Relaxed structures: R-3m NaYS2(10-14) on Fm-3m Na2S(111)

4 cells of NaYS2(10-14) on 7 of Na2S(111), with [1-210] along [1-21]; the film is strained by +0.3% and +0.2% in the plane and +0.1% along its normal. The learned potential PET-MAD placed the film on the substrate, for up to three pairs of terminations. DFT then relaxed up to 6 Å on each side of the interface, with the rest of the substrate held and the rest of the film rigid, and the same atoms of each slab alone.

The interface (98 Na, 91 S and 28 Y atoms), relaxed in r2SCAN+rVV10:
217
Lattice="0 7.9313 0 -16.0269 -3.9656 0 0 0 50.4" pbc="T T F"
Na -13.732 -2.644 7.125
Na -16.022 1.322 7.125
Na -11.443 1.322 7.125
Na -6.864 1.322 7.125
Na -2.284 1.322 7.125
Na -9.153 5.288 7.125
Na -4.574 5.288 7.125
S -16.019 -1.32 7.978
S -11.44 -1.32 7.978
S -6.861 -1.32 7.978
S -13.73 2.645 7.978
S -9.15 2.645 7.978
S -4.571 2.645 7.978
S -2.282 6.611 7.978
Na -16.016 -3.96 8.955
Na -13.726 0.006 8.955
Na -9.147 0.006 8.955
Na -4.568 0.006 8.955
Na -11.437 3.972 8.955
Na -6.858 3.972 8.955
Na -2.278 3.972 8.955
Na -11.454 -1.325 10.807
Na -6.875 -1.325 10.807
Na -13.743 2.64 10.807
Na -9.164 2.64 10.807
Na -4.585 2.64 10.807
Na -0.006 2.64 10.807
Na -2.296 6.606 10.807
S -13.737 0 11.739
S -9.158 0 11.739
S -4.579 0 11.739
S 0 0 11.739
S -11.448 3.966 11.739
S -6.869 3.966 11.739
S -2.29 3.966 11.739
Na -13.737 -2.644 12.673
Na -11.448 1.322 12.673
Na -6.869 1.322 12.673
Na -2.29 1.322 12.673
Na -9.158 5.287 12.673
Na -4.579 5.287 12.673
Na 0 5.287 12.673
Na -13.737 0 14.543
Na -9.158 0 14.543
Na -4.579 0 14.543
Na 0 0 14.543
Na -11.448 3.966 14.543
Na -6.869 3.966 14.543
Na -2.29 3.966 14.543
S -13.737 -2.644 15.477
S -11.448 1.322 15.477
S -6.869 1.322 15.477
S -2.29 1.322 15.477
S -9.158 5.287 15.477
S -4.579 5.287 15.477
S 0 5.287 15.477
Na -11.448 -1.322 16.412
Na -6.869 -1.322 16.412
Na -13.737 2.644 16.412
Na -9.158 2.644 16.412
Na -4.579 2.644 16.412
Na 0 2.644 16.412
Na -2.29 6.609 16.412
Na -13.737 -2.644 18.282
Na -11.448 1.322 18.282
Na -6.869 1.322 18.282
Na -2.29 1.322 18.282
Na -9.158 5.287 18.282
Na -4.579 5.287 18.282
Na 0 5.287 18.282
S -16.014 -1.312 19.214
S -11.477 -1.305 19.204
S -6.885 -1.349 19.225
S -13.735 2.619 19.202
S -4.584 2.646 19.231
S -9.119 2.653 19.203
S -2.304 6.624 19.189
Na -16.014 -3.958 20.107
Na -9.175 0.001 20.116
Na -4.627 0 20.145
Na -11.436 3.966 20.071
Na -2.283 3.976 20.129
Na -13.76 -0.006 20.174
Na -6.828 3.958 20.183
Na -2.289 6.704 21.945
Na -6.932 -1.353 22.036
Na -11.443 -1.318 21.998
Na -13.733 2.643 21.982
Na -0.035 2.635 22.046
Na -9.165 2.672 21.976
Na -4.54 2.627 22.07
S -11.387 3.965 22.779
S -15.998 -3.944 22.866
S -9.253 0.002 22.865
S -4.72 0.008 22.933
S -2.249 3.98 22.876
S -13.824 0.017 23.201
S -6.739 3.973 23.223
Na -13.631 -2.644 23.618
Na -7.059 1.331 23.662
Na -4.381 5.39 23.653
Na -0.119 5.407 23.732
Na -11.454 1.423 23.762
Na -2.356 1.41 23.924
Na -9.183 5.372 23.89
S -12.199 -2.257 26.14
Y -13.963 -0.236 26.16
S -4.124 1.797 26.195
Y -6.056 3.74 26.169
Na -2.075 3.772 26.233
S -15.908 -2.234 26.328
Na -10.018 -0.225 26.295
S -12.159 1.75 26.338
S -7.866 1.693 26.33
S -4.145 5.673 26.306
Y -5.843 -0.235 26.39
S -15.91 1.746 26.397
Na -10.155 3.671 26.413
S -7.908 5.776 26.358
Na -2.035 -0.332 26.48
Y -13.998 3.707 26.5
S -14.107 -0.247 28.983
S -6.064 -0.233 29.048
S -6.115 3.729 28.964
Y -16.007 -2.19 29.082
Na -11.987 -2.182 29.063
Y -15.993 1.709 29.128
Na -11.989 1.701 29.133
Y -7.971 1.752 29.088
Na -3.974 1.788 29.063
S -14.105 3.732 29.103
Y -7.978 5.705 29.091
Na -3.988 5.672 29.12
S -9.863 -0.236 29.181
S -1.852 -0.244 29.204
S -9.874 3.727 29.184
S -1.866 3.731 29.178
S -8.041 1.749 31.849
S -0.027 1.749 31.849
S -8.041 5.714 31.849
S -0.027 5.714 31.849
Na -13.942 -0.24 31.919
Y -9.933 -0.242 31.92
Na -5.929 -0.24 31.919
Y -1.92 -0.242 31.92
Na -13.942 3.726 31.919
Y -9.933 3.724 31.92
Na -5.929 3.726 31.919
Y -1.92 3.724 31.92
S -11.83 -2.228 31.991
S -11.83 1.738 31.991
S -3.816 1.738 31.991
S -3.816 5.704 31.991
Na -15.909 -2.223 34.735
Y -11.899 -2.224 34.736
S -10.007 -0.234 34.665
S -1.993 -0.234 34.665
Na -15.909 1.743 34.735
Y -11.899 1.741 34.736
Na -7.895 1.743 34.735
Y -3.886 1.741 34.736
S -10.007 3.731 34.665
S -1.993 3.731 34.665
Na -7.895 5.708 34.735
Y -3.886 5.707 34.736
S -13.796 -0.245 34.807
S -5.783 -0.245 34.807
S -13.796 3.721 34.807
S -5.783 3.721 34.807
S -11.973 -2.217 37.48
S -11.973 1.749 37.48
S -3.96 1.749 37.48
S -3.96 5.714 37.48
S -15.762 -2.228 37.622
Y -13.866 -0.242 37.551
Na -9.861 -0.24 37.551
Y -5.852 -0.242 37.551
Na -1.848 -0.24 37.551
S -15.762 1.738 37.622
S -7.749 1.738 37.622
Y -13.866 3.724 37.551
Na -9.861 3.726 37.551
Y -5.852 3.724 37.551
Na -1.848 3.726 37.551
S -7.749 5.704 37.622
S -13.927 -0.243 40.292
S -5.914 -0.243 40.292
S -13.927 3.723 40.292
S -5.914 3.723 40.292
Y -15.803 -2.226 40.382
Na -11.836 -2.226 40.39
S -9.71 -0.243 40.383
S -1.696 -0.243 40.383
Y -15.803 1.739 40.382
Na -11.836 1.74 40.39
Y -7.789 1.739 40.382
Na -3.822 1.74 40.39
S -9.71 3.723 40.383
S -1.696 3.723 40.383
Y -7.789 5.705 40.382
Na -3.822 5.705 40.39
Y -9.878 -0.244 43.023
Y -1.865 -0.244 43.023
Y -9.878 3.722 43.023
Y -1.865 3.722 43.023
S -15.963 -2.228 43.111
S -15.963 1.738 43.111
S -7.95 1.738 43.111
S -7.95 5.704 43.111
Na -13.758 -0.245 43.186
Na -5.744 -0.245 43.186
Na -13.758 3.72 43.186
Na -5.744 3.72 43.186
S -11.65 -2.227 43.304
S -11.65 1.738 43.304
S -3.636 1.738 43.304
S -3.636 5.704 43.304

The strained slab of R-3m NaYS2(10-14) alone (28 Na, 56 S and 28 Y atoms), relaxed in r2SCAN+rVV10:
112
Lattice="0 7.9313 0 -16.0269 -3.9656 0 0 0 30.24" pbc="T T F"
S -12.15 -2.222 6.553
S -12.149 1.745 6.553
S -4.136 1.743 6.555
S -4.136 5.708 6.555
S -15.847 -2.22 6.74
Na -10.056 -0.238 6.668
Na -2.044 -0.237 6.666
S -15.847 1.745 6.743
S -7.832 1.743 6.742
Na -10.057 3.729 6.668
Na -2.042 3.723 6.669
S -7.833 5.708 6.744
Y -13.921 -0.239 6.835
Y -5.907 -0.241 6.836
Y -13.92 3.726 6.836
Y -5.907 3.725 6.835
Y -16.015 -2.22 9.471
Na -11.969 -2.22 9.463
S -14.095 -0.239 9.473
S -6.082 -0.239 9.474
Y -16.013 1.745 9.473
Na -11.97 1.745 9.465
Y -8.001 1.744 9.472
Na -3.958 1.745 9.463
S -14.095 3.729 9.472
S -6.081 3.726 9.473
Y -7.999 5.709 9.473
Na -3.957 5.709 9.463
S -9.876 -0.238 9.562
S -1.862 -0.237 9.561
S -9.876 3.728 9.562
S -1.863 3.729 9.563
S -8.043 1.75 12.233
S -0.029 1.75 12.233
S -8.043 5.715 12.233
S -0.029 5.715 12.233
Na -13.944 -0.239 12.303
Y -9.935 -0.24 12.304
Na -5.931 -0.239 12.303
Y -1.921 -0.24 12.304
Na -13.944 3.727 12.303
Y -9.935 3.725 12.304
Na -5.931 3.727 12.303
Y -1.921 3.725 12.304
S -11.832 -2.226 12.375
S -11.832 1.739 12.375
S -3.818 1.739 12.375
S -3.818 5.705 12.375
S -10.009 -0.233 15.049
S -1.995 -0.233 15.049
S -10.009 3.733 15.049
S -1.995 3.733 15.049
Na -15.91 -2.222 15.119
Y -11.901 -2.223 15.12
Na -15.91 1.744 15.119
Y -11.901 1.742 15.12
Na -7.897 1.744 15.119
Y -3.888 1.742 15.12
Na -7.897 5.71 15.119
Y -3.888 5.708 15.12
S -13.798 -0.244 15.191
S -5.784 -0.244 15.191
S -13.798 3.722 15.191
S -5.784 3.722 15.191
S -11.975 -2.216 17.864
Y -13.867 -0.24 17.935
Na -9.863 -0.239 17.935
Y -5.854 -0.24 17.935
Na -1.85 -0.239 17.935
S -11.975 1.75 17.864
S -3.962 1.75 17.864
Y -13.867 3.725 17.935
Na -9.863 3.727 17.935
Y -5.854 3.725 17.935
Na -1.85 3.727 17.935
S -3.962 5.715 17.864
S -15.764 -2.227 18.006
S -15.764 1.739 18.006
S -7.751 1.739 18.006
S -7.751 5.705 18.006
S -13.929 -0.242 20.676
S -5.916 -0.241 20.676
S -13.929 3.724 20.676
S -5.916 3.724 20.676
Y -15.805 -2.225 20.766
Na -11.838 -2.225 20.774
S -9.712 -0.242 20.767
S -1.698 -0.242 20.767
Y -15.805 1.74 20.766
Na -11.838 1.741 20.774
Y -7.791 1.74 20.766
Na -3.824 1.741 20.774
S -9.712 3.724 20.767
S -1.698 3.724 20.767
Y -7.791 5.706 20.766
Na -3.824 5.707 20.774
Y -9.88 -0.243 23.406
Y -1.867 -0.243 23.406
Y -9.88 3.723 23.406
Y -1.867 3.723 23.406
S -15.965 -2.227 23.495
S -15.965 1.739 23.495
S -7.952 1.739 23.495
S -7.952 5.705 23.495
Na -13.759 -0.244 23.569
Na -5.746 -0.244 23.569
Na -13.759 3.721 23.569
Na -5.746 3.721 23.569
S -11.652 -2.226 23.687
S -11.652 1.739 23.687
S -3.638 1.739 23.687
S -3.638 5.705 23.687
